Relaxed structures: Pm-3m TlBr(110) on F-43m ZnSe(110)

1 cell of TlBr(110) on 1 of ZnSe(110), with [001] along [1-10]; the film is strained by +1.0% and +1.0% in the plane and −0.7% along its normal. The learned potential PET-MAD placed the film on the substrate, for up to three pairs of terminations. DFT then relaxed up to 6 Å on each side of the interface, with the rest of the substrate held and the rest of the film rigid, and the same atoms of each slab alone.

The interface (7 Br, 10 Se, 7 Tl and 10 Zn atoms), relaxed in r2SCAN+rVV10:
34
Lattice="3.9914 0 0 0 5.6447 0 0 0 51.2" pbc="T T F"
Se 3.988 4.357 6.752
Zn 1.991 3.236 7.385
Zn 0.001 5.633 8.821
Se 1.995 1.408 8.922
Zn 1.997 2.833 10.921
Se 0.001 4.252 10.877
Zn 0 0 12.891
Se 1.996 1.411 12.891
Zn 1.996 2.822 14.886
Se 0 4.234 14.886
Zn 0 0 16.882
Se 1.996 1.411 16.882
Zn 1.996 2.822 18.878
Se 0 4.234 18.878
Se 1.997 1.407 20.863
Zn 0.001 5.642 20.881
Zn 1.997 2.823 22.85
Se 0.001 4.227 22.885
Zn 0.002 0.114 24.769
Se 1.998 1.464 24.848
Br 0.003 4.791 27.2
Tl 1.999 2.266 27.706
Tl 1.993 5.035 30.376
Br 0.004 2.171 30.509
Tl 2.002 2.193 33.152
Br 0.006 5.015 33.152
Br 0.006 2.193 35.927
Tl 2.002 5.015 35.927
Tl 2.002 2.193 38.702
Br 0.006 5.015 38.702
Br 3.989 2.198 41.562
Tl 1.998 5.015 41.561
Tl 1.989 2.184 44.287
Br 3.982 5.026 44.286

The strained slab of Pm-3m TlBr(110) alone (7 Br and 7 Tl atoms), relaxed in r2SCAN+rVV10:
14
Lattice="3.9914 0 0 0 5.6447 0 0 0 30.24" pbc="T T F"
Br 0.002 5.052 6.821
Tl 1.999 2.195 6.858
Br 0.006 2.217 9.502
Tl 2.001 5.031 9.505
Tl 2.009 2.212 12.343
Br 0.013 5.034 12.343
Br 0.013 2.212 15.118
Tl 2.009 5.034 15.118
Tl 2.009 2.212 17.893
Br 0.013 5.034 17.893
Br 0.004 2.217 20.753
Tl 2.005 5.034 20.752
Tl 1.996 2.203 23.477
Br 3.989 5.045 23.477
